Relaxed point defects in Ba4ZrO6 (R-3c)

Each is one defect in a periodic cell, named by the atoms that it adds and removes. Nearby atoms may have rearranged, and its site needn't be the most stable one. Unless it was free, the lattice is the bulk crystal's, which may come from another functional.

Br in place of one O atom (Ba24BrO35Zr6, charge +1), relaxed in HSE06:
66
Lattice="5.2062 9.0174 0 10.4124 0 0 0 0 -12.9262" pbc="T T T"
O 9.4 4.685 -12.134
O 12.156 5.877 -12.007
Ba 7.088 6.318 -11.961
O 9.75 7.673 -12.021
Ba 5.049 3 -11.858
Ba 11.798 3.008 -11.797
Ba 12.292 8.795 -11.85
O 1.732 0.203 -11.726
O 9.402 1.378 -11.668
O 4.55 7.413 -11.736
Zr 10.429 6.067 -10.789
Ba 8.291 3.436 -10.162
O 6.18 1.611 -9.901
O 5.826 4.593 -9.903
O 3.442 2.786 -9.793
Ba 5.296 8.824 -9.754
O 11.094 4.462 -9.651
Ba 13.696 5.71 -9.684
Ba 8.981 9.013 -9.699
O 8.649 6.206 -9.6
O 11.396 7.384 -9.462
Zr 5.24 2.984 -8.625
Br 9.6 2.041 -7.895
O 14.599 7.673 -7.694
O 6.895 8.819 -7.667
Ba 10.341 5.774 -7.558
Ba 6.693 5.915 -7.578
Ba 6.981 0.108 -7.51
Ba 2.132 2.718 -7.378
O 6.887 3.262 -7.417
O 4.187 4.407 -7.352
O 4.544 1.424 -7.325
Zr 5.292 8.807 -6.337
O 11.064 7.532 -5.626
O 11.487 4.583 -5.484
O 8.694 5.714 -5.489
Ba 5.317 3.038 -5.374
Ba 13.712 6.195 -5.36
Ba 8.611 8.753 -5.353
O 8.719 0.168 -5.255
O 1.026 1.314 -5.204
O 5.919 7.325 -5.181
Ba 8.987 3.009 -5.053
Zr 10.436 6.011 -4.31
O 4.22 1.626 -3.425
O 4.57 4.601 -3.392
O 6.976 2.796 -3.329
Ba 1.914 3.248 -3.19
Ba 7.108 5.777 -3.172
Ba 11.85 9.014 -3.203
Ba 15.59 9.001 -3.188
O 12.169 6.252 -3.098
O 9.412 7.424 -3.093
O 9.765 4.442 -2.993
Zr 5.212 3.011 -2.142
O 11.071 1.59 -1.27
O 6.249 7.641 -1.271
O 13.881 8.827 -1.235
Ba 3.33 0.27 -1.08
Ba 8.537 2.79 -1.075
Ba 3.768 6.022 -1.071
Ba 10.481 6.089 -1.083
O 3.462 3.209 -0.959
O 5.869 1.424 -0.89
O 6.224 4.387 -0.863
Zr 10.403 0.027 -0.015

Br in place of one O atom (Ba24BrO35Zr6, atomic moments summing to 0.4 μB), relaxed in HSE06:
66
Lattice="5.2062 9.0174 0 10.4124 0 0 0 0 -12.9262" pbc="T T T"
O 9.432 4.7 -12.136
O 12.169 5.889 -12.002
O 9.77 7.683 -11.998
Ba 5.071 2.98 -11.88
Ba 7.089 6.3 -11.944
Ba 11.808 2.998 -11.81
Ba 12.313 8.794 -11.844
O 1.756 0.181 -11.681
O 9.412 1.373 -11.662
O 4.566 7.39 -11.692
Zr 10.443 6.057 -10.781
Ba 8.308 3.416 -10.195
O 6.19 1.599 -9.908
O 5.836 4.576 -9.923
O 3.448 2.772 -9.816
Ba 3.303 5.72 -9.693
Ba 5.284 8.859 -9.749
Ba 8.972 9 -9.704
O 11.104 4.45 -9.647
O 8.661 6.19 -9.59
O 11.408 7.369 -9.444
Zr 5.241 2.976 -8.644
Br 9.577 2.07 -7.867
O 14.597 7.664 -7.724
O 6.899 8.809 -7.692
Ba 6.694 5.913 -7.59
Ba 6.985 0.101 -7.509
Ba 10.342 5.75 -7.543
Ba 2.122 2.706 -7.401
O 6.86 3.263 -7.422
O 4.165 4.406 -7.384
O 4.535 1.423 -7.336
Zr 5.287 8.795 -6.337
O 11.071 7.542 -5.639
O 11.482 4.587 -5.458
O 8.695 5.759 -5.482
Ba 5.275 3.066 -5.391
Ba 13.696 6.2 -5.35
Ba 8.609 8.759 -5.358
O 8.713 0.138 -5.293
O 1.062 1.286 -5.24
O 5.907 7.282 -5.23
Ba 8.998 2.983 -4.991
Zr 10.426 6.039 -4.296
O 4.184 1.655 -3.441
O 6.901 2.885 -3.369
O 4.514 4.628 -3.395
Ba 6.694 0.044 -3.216
Ba 12.259 3.22 -3.171
Ba 7.097 5.79 -3.172
Ba 5.198 8.978 -3.189
O 12.163 6.302 -3.094
O 9.412 7.469 -3.094
O 9.748 4.525 -2.965
Zr 5.179 3.041 -2.164
O 11.137 1.559 -1.202
O 6.283 7.626 -1.212
O 13.897 8.782 -1.189
Ba 3.334 0.276 -1.082
Ba 8.541 2.732 -1.134
Ba 3.763 6.024 -1.062
Ba 10.485 6.128 -1.075
O 3.44 3.212 -0.951
O 5.869 1.429 -0.935
O 6.178 4.408 -0.879
Zr 0.018 0.006 -0.014

La in place of one Ba atom (Ba23LaO36Zr6, charge +1), loosely relaxed in r2SCAN:
66
Lattice="5.2062 9.0174 0 10.4124 0 0 0 0 -12.9262" pbc="T T T"
Zr 0.002 0.001 -12.896
O 9.389 4.602 -12.03
O 12.149 5.827 -12.028
O 9.709 7.604 -12.03
Ba 5.212 3.004 -11.856
Ba 11.871 3.018 -11.817
Ba 7.103 6.244 -11.819
Ba 12.264 8.776 -11.827
O 1.655 0.177 -11.489
O 9.437 1.336 -11.482
O 4.537 7.501 -11.484
Zr 10.415 6.012 -10.772
O 6.238 1.614 -9.863
O 3.488 2.811 -9.864
O 5.898 4.593 -9.865
La 0.011 0 -9.695
Ba 3.773 0.003 -9.705
Ba 8.529 3.268 -9.7
Ba 13.729 5.746 -9.694
O 11.105 4.426 -9.534
O 8.697 6.207 -9.532
O 11.444 7.407 -9.535
Zr 5.208 3.006 -8.626
O 9.743 1.52 -7.913
O 14.641 7.675 -7.91
O 6.863 8.84 -7.909
Ba 7.073 0.25 -7.579
Ba 1.887 2.779 -7.579
Ba 6.667 5.992 -7.577
Ba 10.415 6.011 -7.543
O 4.503 1.411 -7.37
O 6.943 3.191 -7.37
O 4.182 4.412 -7.368
Zr 0.002 0.001 -6.506
O 11.46 4.626 -5.543
O 8.689 5.803 -5.543
O 11.095 7.611 -5.541
Ba 5.209 3.007 -5.387
Ba 8.969 3.019 -5.403
Ba 13.74 6.254 -5.399
Ba 8.537 8.763 -5.396
O 8.711 0.191 -5.296
O 1.019 1.385 -5.297
O 5.897 7.448 -5.298
Zr 10.413 6.011 -4.306
O 4.164 1.597 -3.401
O 6.951 2.805 -3.401
O 4.513 4.614 -3.403
Ba 1.89 3.261 -3.238
Ba 7.085 5.763 -3.237
Ba 5.208 9.016 -3.235
Ba 11.855 9.013 -3.23
O 9.718 4.402 -3.067
O 12.158 6.212 -3.069
O 9.369 7.418 -3.067
Zr 5.209 3.006 -2.162
O 11.104 1.572 -1.177
O 6.228 7.637 -1.175
O 13.914 8.827 -1.174
Ba 3.341 0.252 -1.068
Ba 8.522 2.756 -1.064
Ba 3.767 6.01 -1.074
Ba 10.416 6.014 -1.082
O 5.888 1.408 -0.928
O 3.484 3.219 -0.928
O 6.255 4.397 -0.929

La in place of one Ba atom (Ba23LaO36Zr6, charge +1), relaxed in HSE06:
66
Lattice="5.2062 9.0174 0 10.4124 0 0 0 0 -12.9262" pbc="T T T"
Zr 0.002 0 -12.884
O 9.388 4.606 -12.025
O 12.145 5.823 -12.023
O 9.714 7.602 -12.028
Ba 5.207 3.011 -11.849
Ba 11.863 3.021 -11.809
Ba 7.109 6.249 -11.811
Ba 12.273 8.763 -11.813
O 1.649 0.182 -11.483
O 9.435 1.329 -11.479
O 4.547 7.501 -11.483
Zr 10.415 6.012 -10.774
O 6.231 1.621 -9.863
O 3.494 2.815 -9.86
O 5.898 4.585 -9.86
Ba 3.773 0.005 -9.699
Ba 8.532 3.263 -9.698
Ba 3.321 5.753 -9.696
La 5.21 9.014 -9.698
O 11.105 4.435 -9.534
O 8.703 6.205 -9.536
O 11.438 7.402 -9.538
Zr 5.208 3.007 -8.622
O 9.753 1.515 -7.918
O 14.639 7.683 -7.912
O 6.852 8.832 -7.915
Ba 7.074 0.259 -7.586
Ba 1.896 2.77 -7.586
Ba 6.656 5.988 -7.585
Ba 10.414 6.017 -7.548
O 4.508 1.414 -7.373
O 6.94 3.193 -7.372
O 4.182 4.407 -7.368
Zr 0.003 0 -6.513
O 11.456 4.633 -5.551
O 8.696 5.802 -5.547
O 11.089 7.606 -5.546
Ba 5.212 3 -5.397
Ba 8.974 3.027 -5.396
Ba 13.726 6.257 -5.395
Ba 8.544 8.755 -5.395
O 8.719 0.197 -5.307
O 1.021 1.377 -5.308
O 5.89 7.452 -5.305
Zr 10.415 6.012 -4.312
O 4.163 1.611 -3.403
O 6.938 2.795 -3.403
O 4.527 4.607 -3.407
Ba 10.413 0.005 -3.235
Ba 1.902 3.282 -3.237
Ba 7.1 5.74 -3.236
Ba 11.83 9.013 -3.235
O 9.734 4.409 -3.069
O 12.147 6.22 -3.069
O 9.37 7.401 -3.065
Zr 5.209 3.006 -2.16
O 11.094 1.568 -1.163
O 6.225 7.645 -1.166
O 13.92 8.824 -1.163
Ba 3.342 0.261 -1.076
Ba 8.514 2.76 -1.075
Ba 3.769 5.999 -1.077
Ba 10.419 6.007 -1.074
O 5.883 1.416 -0.922
O 3.492 3.22 -0.925
O 6.251 4.391 -0.926

La in place of one Ba atom (Ba23LaO36Zr6, atomic moments summing to 0.4 μB), relaxed in HSE06:
66
Lattice="5.2062 9.0174 0 10.4124 0 0 0 0 -12.9262" pbc="T T T"
Zr 10.415 0.023 -12.885
O 9.371 4.612 -11.999
O 12.119 5.84 -12.017
O 9.701 7.603 -12.014
Ba 5.206 3.031 -11.87
Ba 11.871 3.036 -11.812
Ba 7.098 6.269 -11.803
Ba 12.283 8.764 -11.817
O 1.661 0.213 -11.464
O 4.556 7.511 -11.467
O 9.434 1.348 -11.45
Zr 10.415 6.022 -10.76
O 6.237 1.63 -9.884
O 3.502 2.828 -9.871
O 5.904 4.593 -9.871
La 0.012 0.012 -9.697
Ba 3.77 0.013 -9.698
Ba 8.542 3.265 -9.697
Ba 3.331 5.771 -9.697
O 11.111 4.447 -9.52
O 8.707 6.215 -9.514
O 11.442 7.41 -9.526
Zr 5.217 3.011 -8.635
O 9.771 1.54 -7.935
O 14.641 7.697 -7.927
O 6.867 8.843 -7.943
Ba 7.093 0.26 -7.594
Ba 1.903 2.785 -7.58
Ba 6.655 5.998 -7.578
Ba 10.431 6.028 -7.524
O 4.521 1.404 -7.397
O 6.948 3.183 -7.383
O 4.21 4.396 -7.374
Zr 0.022 0.012 -6.51
O 11.422 4.615 -5.532
O 8.679 5.793 -5.549
O 11.09 7.597 -5.503
O 1.061 1.389 -5.361
Ba 5.207 2.965 -5.409
Ba 8.963 3.016 -5.397
O 5.935 7.465 -5.356
Ba 8.549 8.748 -5.383
O 8.726 0.234 -5.348
Ba 13.743 6.295 -5.301
Zr 10.389 5.984 -4.289
O 4.159 1.561 -3.407
O 6.932 2.749 -3.415
O 4.496 4.515 -3.438
Ba 7.039 5.757 -3.254
Ba 0.017 0.027 -3.234
Ba 1.879 3.25 -3.237
Ba 11.885 8.972 -3.214
O 9.692 4.384 -3.062
O 9.335 7.375 -3.053
O 12.084 6.145 -3.034
Zr 5.198 2.967 -2.179
Ba 3.796 6.03 -1.168
Ba 3.34 0.247 -1.07
O 11.085 1.609 -1.108
Ba 8.509 2.76 -1.087
Ba 10.387 5.988 -1.059
O 6.255 7.671 -1.121
O 13.911 8.868 -1.112
O 6.245 4.383 -0.965
O 5.887 1.395 -0.916
O 3.495 3.179 -0.941

Sc in place of one Ba atom (Ba23O36ScZr6, charge +1), relaxed in r2SCAN:
66
Lattice="5.2062 9.0174 0 10.4124 0 0 0 0 -12.9262" pbc="T T T"
Zr 0.002 0.001 -12.764
O 9.409 4.575 -12.026
O 12.164 5.861 -12.024
O 9.674 7.602 -12.026
Ba 5.208 3.009 -11.855
Ba 11.865 3.011 -11.742
Ba 7.092 6.253 -11.742
Ba 12.283 8.773 -11.749
O 1.562 0.207 -11.267
O 9.458 1.25 -11.272
O 4.608 7.567 -11.263
Zr 10.416 6.012 -10.764
O 6.217 1.617 -9.871
O 3.5 2.828 -9.871
O 5.909 4.572 -9.872
Ba 3.707 0.004 -9.701
Ba 8.567 3.206 -9.701
Ba 3.357 5.812 -9.696
Sc 5.209 9.016 -9.697
O 11.116 4.447 -9.524
O 8.71 6.19 -9.524
O 11.424 7.404 -9.526
Zr 5.208 3.006 -8.633
O 9.813 1.452 -8.135
O 14.66 7.768 -8.125
O 6.762 8.811 -8.141
Ba 7.082 0.248 -7.652
Ba 1.883 2.768 -7.653
Ba 6.661 6.002 -7.653
Ba 10.415 6.016 -7.541
O 4.465 1.416 -7.373
O 6.959 3.159 -7.373
O 4.203 4.442 -7.37
Zr 0.002 0 -6.633
O 11.46 4.629 -5.532
O 8.692 5.799 -5.53
O 11.091 7.608 -5.528
O 8.73 0.188 -5.388
O 1.012 1.37 -5.392
Ba 5.212 3.002 -5.411
Ba 8.965 3.017 -5.403
Ba 13.737 6.254 -5.403
O 5.893 7.464 -5.391
Ba 8.544 8.766 -5.401
Zr 10.414 6.011 -4.306
O 4.149 1.594 -3.411
O 6.959 2.793 -3.41
O 4.517 4.627 -3.413
Ba 0.003 0.004 -3.236
Ba 1.902 3.286 -3.235
Ba 7.102 5.734 -3.235
Ba 11.825 9.014 -3.233
O 9.722 4.39 -3.059
O 12.168 6.222 -3.06
O 9.355 7.419 -3.057
Zr 5.209 3.005 -2.164
Ba 3.341 0.25 -1.067
O 11.098 1.553 -1.084
Ba 8.527 2.763 -1.065
Ba 3.76 6.005 -1.069
Ba 10.419 6.01 -1.06
O 6.214 7.649 -1.082
O 13.931 8.828 -1.083
O 5.885 1.411 -0.939
O 3.488 3.219 -0.941
O 6.255 4.391 -0.942

Sc in place of one Ba atom (Ba23O36ScZr6, atomic moments summing to 0.4 μB), relaxed in r2SCAN:
66
Lattice="5.2062 9.0174 0 10.4124 0 0 0 0 -12.9262" pbc="T T T"
Zr 10.414 0.022 -12.752
O 9.395 4.572 -12.004
O 12.142 5.883 -12.023
O 9.652 7.604 -12.017
Ba 5.208 3.026 -11.873
Ba 11.876 3.026 -11.742
Ba 7.083 6.268 -11.731
Ba 12.286 8.778 -11.748
O 1.571 0.243 -11.251
O 9.448 1.254 -11.239
O 4.628 7.572 -11.243
Zr 10.415 6.022 -10.756
O 6.22 1.622 -9.887
O 3.507 2.846 -9.878
O 5.919 4.576 -9.878
Sc 0.012 0.015 -9.697
Ba 3.703 0.015 -9.704
Ba 8.575 3.209 -9.696
Ba 13.777 5.831 -9.696
O 11.125 4.46 -9.518
O 8.711 6.195 -9.51
O 11.421 7.415 -9.52
Zr 5.216 3.011 -8.641
O 6.776 8.806 -8.163
O 9.843 1.479 -8.149
O 14.657 7.79 -8.148
Ba 7.101 0.247 -7.668
Ba 1.892 2.787 -7.651
Ba 6.664 6.007 -7.649
Ba 10.431 6.023 -7.524
O 4.472 1.402 -7.395
O 6.971 3.14 -7.38
O 4.234 4.434 -7.372
Zr 0.021 0.012 -6.644
O 1.052 1.384 -5.459
O 11.429 4.612 -5.52
O 8.672 5.793 -5.537
O 11.091 7.604 -5.497
O 8.736 0.227 -5.438
Ba 5.207 2.965 -5.423
Ba 8.964 3.01 -5.399
O 5.932 7.477 -5.448
Ba 8.543 8.758 -5.382
Ba 13.75 6.304 -5.315
Zr 10.391 5.986 -4.29
O 4.15 1.552 -3.416
O 6.95 2.746 -3.424
O 4.486 4.53 -3.443
Ba 7.037 5.754 -3.26
Ba 0.027 0.035 -3.235
Ba 1.883 3.255 -3.238
Ba 11.876 8.967 -3.21
O 9.687 4.372 -3.055
O 12.102 6.144 -3.031
O 9.322 7.388 -3.047
Zr 5.198 2.97 -2.181
Ba 3.799 6.041 -1.158
Ba 3.332 0.246 -1.076
Ba 8.519 2.762 -1.084
O 11.087 1.596 -1.014
O 3.489 3.183 -0.952
O 6.25 4.388 -0.975
Ba 10.386 5.99 -1.048
O 6.246 7.674 -1.029
O 13.923 8.872 -1.026
O 5.889 1.387 -0.931

Sc in place of one Ba atom (Ba23O36ScZr6, charge -1), loosely relaxed in r2SCAN:
66
Lattice="5.2062 9.0174 0 10.4124 0 0 0 0 -12.9262" pbc="T T T"
O 9.806 7.564 -12.183
O 12.119 5.809 -11.961
O 1.678 0.212 -11.883
Ba 5.24 3.081 -11.873
O 9.265 4.694 -11.876
Ba 11.891 3.016 -11.777
Ba 7.145 6.397 -11.819
Ba 12.244 8.827 -11.817
O 9.374 1.403 -11.669
O 4.525 7.428 -11.715
Zr 10.409 6.151 -10.736
O 6.3 1.69 -9.892
O 3.513 3.157 -9.923
O 6.025 4.643 -9.812
Ba 8.553 3.213 -9.715
Ba 13.777 5.842 -9.722
Ba 5.375 8.998 -9.745
O 10.983 4.473 -9.536
O 8.673 6.739 -9.493
O 11.553 7.421 -9.518
Zr 5.194 3.021 -8.704
Sc 8.778 8.717 -8.688
O 9.799 1.565 -7.764
O 14.676 7.603 -7.736
O 7.046 8.764 -7.696
Ba 7.037 0.199 -7.611
O 4.384 1.34 -7.613
Ba 1.863 2.826 -7.558
Ba 6.654 5.951 -7.458
Ba 10.421 6.006 -7.493
O 6.899 3.115 -7.336
O 4.213 4.368 -7.314
Zr 10.373 0.001 -6.475
O 11.494 4.581 -5.515
O 8.696 5.745 -5.489
Ba 5.14 2.82 -5.432
Ba 8.932 2.995 -5.39
Ba 13.759 6.207 -5.378
O 11.166 7.55 -5.43
O 8.696 0.187 -5.286
O 1.059 1.378 -5.276
Ba 8.48 8.62 -5.255
O 5.903 7.427 -5.213
Zr 10.45 5.941 -4.269
O 4.533 4.534 -3.496
O 4.167 1.546 -3.355
O 6.914 2.734 -3.443
Ba 10.386 0.045 -3.252
Ba 1.88 3.191 -3.221
Ba 7.073 5.743 -3.225
Ba 11.836 8.951 -3.173
O 9.723 4.309 -3.079
O 12.177 6.107 -3.01
O 9.425 7.306 -2.978
Zr 5.197 2.989 -2.185
O 11.009 1.66 -1.279
O 6.179 7.632 -1.33
O 13.828 8.827 -1.286
Ba 8.488 2.746 -1.08
Ba 3.762 6.019 -1.071
Ba 3.366 0.198 -1.029
O 6.24 4.419 -0.984
Ba 10.439 5.823 -1.035
O 5.904 1.452 -0.896
O 3.487 3.23 -0.926
Zr 10.377 0.026 -0.04

Sc in place of one Ba atom (Ba23O36ScZr6, charge +1), relaxed in HSE06:
66
Lattice="5.2062 9.0174 0 10.4124 0 0 0 0 -12.9262" pbc="T T T"
Zr 0.001 0.001 -12.753
O 9.413 4.578 -12.023
O 12.158 5.863 -12.022
O 9.674 7.594 -12.026
Ba 5.208 3.009 -11.856
Ba 11.858 3.013 -11.734
Ba 7.099 6.258 -11.734
Ba 12.282 8.768 -11.738
O 1.56 0.215 -11.264
O 9.452 1.241 -11.263
O 4.618 7.565 -11.258
Zr 10.415 6.012 -10.762
O 6.21 1.621 -9.872
O 3.504 2.833 -9.87
O 5.909 4.567 -9.87
Sc 0.006 -0.001 -9.697
Ba 3.696 0.004 -9.701
Ba 8.571 3.197 -9.7
Ba 3.36 5.821 -9.695
O 11.115 4.453 -9.526
O 8.714 6.186 -9.526
O 11.417 7.402 -9.529
Zr 5.208 3.006 -8.635
O 9.824 1.453 -8.139
O 14.655 7.776 -8.131
O 6.761 8.801 -8.141
Ba 7.084 0.256 -7.664
Ba 1.888 2.767 -7.66
Ba 6.653 5.998 -7.66
Ba 10.415 6.016 -7.541
O 4.466 1.422 -7.375
O 6.953 3.155 -7.375
O 4.209 4.437 -7.371
Zr 0.002 0 -6.643
O 11.46 4.639 -5.527
O 8.7 5.794 -5.523
O 11.083 7.605 -5.522
O 8.736 0.194 -5.402
O 1.013 1.362 -5.405
Ba 5.212 3.002 -5.416
Ba 8.975 3.022 -5.399
Ba 13.732 6.258 -5.399
O 5.885 7.468 -5.403
Ba 8.541 8.755 -5.394
Zr 10.415 6.011 -4.305
O 4.149 1.603 -3.412
O 6.951 2.787 -3.412
O 4.528 4.621 -3.417
Ba 0.002 0.003 -3.234
Ba 1.913 3.302 -3.236
Ba 7.109 5.724 -3.236
Ba 11.808 9.013 -3.232
O 9.733 4.394 -3.059
O 12.16 6.228 -3.059
O 9.356 7.408 -3.055
Zr 5.21 3.005 -2.167
Ba 3.339 0.258 -1.073
O 11.089 1.55 -1.069
Ba 8.519 2.756 -1.07
Ba 3.77 6.003 -1.075
Ba 10.418 6.008 -1.055
O 6.215 7.658 -1.068
O 13.937 8.823 -1.068
O 5.876 1.415 -0.944
O 3.497 3.225 -0.948
O 6.256 4.383 -0.949

Sc in place of one Ba atom (Ba23O36ScZr6, atomic moments summing to 0.4 μB), relaxed in HSE06:
66
Lattice="5.2062 9.0174 0 10.4124 0 0 0 0 -12.9262" pbc="T T T"
Zr 5.228 9.007 -12.746
O 9.449 4.587 -12.015
O 12.165 5.882 -12.008
O 9.678 7.603 -11.993
Ba 5.228 2.996 -11.879
Ba 11.864 3.009 -11.74
Ba 7.109 6.243 -11.732
Ba 12.307 8.756 -11.722
O 1.564 0.231 -11.232
O 9.44 1.21 -11.241
O 4.656 7.54 -11.239
Zr 10.424 6.005 -10.743
O 6.211 1.61 -9.885
O 3.513 2.82 -9.896
O 5.917 4.548 -9.887
Ba 8.58 3.181 -9.698
Ba 3.371 5.814 -9.7
Sc 5.22 9 -9.697
Ba 8.902 9.009 -9.695
O 11.124 4.445 -9.51
O 8.726 6.17 -9.507
O 11.425 7.387 -9.5
Zr 5.209 2.994 -8.651
O 9.854 1.448 -8.156
O 14.643 7.779 -8.162
O 6.765 8.757 -8.156
Ba 7.085 0.25 -7.654
Ba 1.885 2.738 -7.673
Ba 6.663 5.984 -7.663
Ba 10.416 5.991 -7.515
O 4.446 1.425 -7.387
O 6.925 3.129 -7.38
O 4.199 4.439 -7.401
Zr 5.208 8.993 -6.648
O 8.727 0.148 -5.457
O 1.042 1.33 -5.451
O 11.456 4.645 -5.48
O 8.705 5.829 -5.507
O 5.875 7.421 -5.47
O 11.084 7.627 -5.532
Ba 5.168 3.022 -5.431
Ba 13.724 6.264 -5.377
Ba 8.532 8.765 -5.397
Ba 9.001 2.98 -5.291
Zr 10.406 6.054 -4.281
O 6.871 2.866 -3.454
O 4.102 1.639 -3.424
O 4.478 4.65 -3.414
Ba 6.656 0.048 -3.258
Ba 12.253 3.28 -3.21
Ba 7.102 5.737 -3.234
Ba 5.226 8.986 -3.234
O 9.358 7.466 -3.054
O 9.703 4.502 -3.015
O 12.152 6.285 -3.043
Zr 5.176 3.035 -2.188
Ba 8.541 2.714 -1.178
Ba 3.338 0.266 -1.091
Ba 3.766 6.015 -1.071
O 5.871 1.421 -0.988
O 11.133 1.536 -1.012
O 6.223 4.395 -0.961
Ba 10.419 6.055 -1.037
O 6.259 7.644 -0.997
O 13.949 8.783 -1.018
O 3.477 3.235 -0.936

Cr in place of one Zr atom (Ba24CrO36Zr5, charge +2), relaxed in r2SCAN:
66
Lattice="5.2062 9.0174 0 10.4124 0 0 0 0 -12.9262" pbc="T T T"
Cr -0.001 -0.001 -12.924
O 9.394 4.572 -12.004
O 12.167 5.847 -12.004
O 9.679 7.611 -12.006
O 9.538 1.247 -11.852
Ba 5.208 3.009 -11.859
O 4.561 7.635 -11.85
O 1.522 0.13 -11.845
Ba 11.859 3.001 -11.846
Ba 7.087 6.267 -11.849
Ba 12.292 8.765 -11.849
Zr 10.412 6.01 -10.763
O 6.305 1.637 -9.892
O 3.47 2.739 -9.891
O 5.843 4.642 -9.889
Ba 5.205 9.015 -9.708
Ba 8.53 3.294 -9.635
Ba 13.703 5.736 -9.634
Ba 9.001 9.003 -9.638
O 11.131 4.43 -9.526
O 8.685 6.177 -9.528
O 11.424 7.426 -9.529
Zr 5.206 3.005 -8.639
O 9.723 1.584 -7.728
O 14.589 7.626 -7.726
O 6.921 8.821 -7.729
Ba 7.091 0.258 -7.542
Ba 1.883 2.749 -7.54
Ba 6.642 6.009 -7.539
Ba 10.411 6.017 -7.519
O 4.542 1.403 -7.406
O 6.927 3.231 -7.404
O 4.152 4.379 -7.403
Zr -0.001 0 -6.464
O 11.466 4.636 -5.523
O 8.691 5.787 -5.521
O 11.076 7.613 -5.52
Ba 5.207 3.001 -5.405
Ba 8.974 3.009 -5.385
Ba 13.735 6.266 -5.386
Ba 8.526 8.759 -5.385
O 8.697 0.195 -5.198
O 1.028 1.391 -5.2
O 5.894 7.434 -5.197
Zr 10.411 6.011 -4.287
O 4.195 1.59 -3.396
O 6.934 2.838 -3.397
O 4.488 4.586 -3.398
Ba 6.616 0.013 -3.288
Ba 1.915 3.281 -3.291
Ba 7.087 5.724 -3.289
Ba 10.412 0.003 -3.22
O 9.776 4.374 -3.036
O 12.149 6.277 -3.036
O 9.314 7.379 -3.034
Zr 5.207 3.005 -2.162
Ba 3.325 0.249 -1.076
O 11.06 1.376 -1.073
Ba 8.53 2.753 -1.079
Ba 3.76 6.015 -1.079
Ba 10.413 6.008 -1.066
O 6.081 7.769 -1.077
O 14.102 8.884 -1.079
O 5.941 1.405 -0.92
O 3.453 3.169 -0.92
O 6.227 4.443 -0.921

Cr in place of one Zr atom (Ba24CrO36Zr5, atomic moments summing to 1.8 μB), relaxed in r2SCAN:
66
Lattice="5.2062 9.0174 0 10.4124 0 0 0 0 -12.9262" pbc="T T T"
O 9.401 4.576 -11.994
O 12.158 5.834 -12.003
O 9.706 7.586 -12.016
Ba 11.837 2.93 -11.864
Ba 5.208 3.034 -11.86
Ba 7.064 6.332 -11.861
Ba 12.352 8.768 -11.895
O 9.483 1.293 -11.813
O 4.532 7.559 -11.799
O 1.682 0.162 -11.713
Zr 10.424 6.008 -10.772
O 6.293 1.648 -9.887
O 3.487 2.778 -9.874
O 5.86 4.638 -9.868
Ba 15.611 9.012 -9.754
Ba 8.54 3.278 -9.675
Ba 13.722 5.755 -9.676
Ba 8.963 9.014 -9.71
O 11.124 4.426 -9.505
O 8.691 6.19 -9.52
O 11.445 7.416 -9.521
Zr 5.209 3.007 -8.631
O 9.722 1.594 -7.714
O 14.579 7.617 -7.706
O 6.927 8.815 -7.718
Ba 7.099 0.254 -7.552
Ba 1.878 2.749 -7.547
Ba 6.644 6.018 -7.542
Ba 10.407 6.027 -7.529
O 4.539 1.402 -7.402
O 6.938 3.228 -7.393
O 4.159 4.386 -7.385
Zr 0 -0.001 -6.463
O 11.46 4.629 -5.541
O 8.681 5.789 -5.533
O 11.08 7.614 -5.524
Ba 5.21 2.989 -5.396
Ba 8.973 2.998 -5.382
Ba 13.742 6.265 -5.377
Ba 8.52 8.764 -5.373
O 8.691 0.2 -5.208
O 1.039 1.399 -5.218
O 5.897 7.422 -5.21
Zr 10.409 6.009 -4.294
O 4.174 1.6 -3.404
O 6.926 2.825 -3.405
O 4.495 4.591 -3.42
Ba 0.006 0.004 -3.172
Ba 6.653 0.003 -3.216
Ba 1.897 3.262 -3.249
Ba 7.08 5.737 -3.25
O 9.759 4.379 -3.058
O 12.132 6.239 -3.052
O 9.325 7.367 -3.04
Zr 5.194 3.009 -2.154
O 13.937 8.854 -1.212
O 11.087 1.456 -1.127
Ba 8.556 2.685 -1.066
Ba 10.411 5.983 -1.066
Ba 3.781 6.086 -1.063
O 6.136 7.723 -1.113
Ba 3.267 0.247 -1.033
O 5.912 1.431 -0.909
O 3.461 3.182 -0.922
O 6.217 4.44 -0.931
Cr 5.205 9.016 0.001
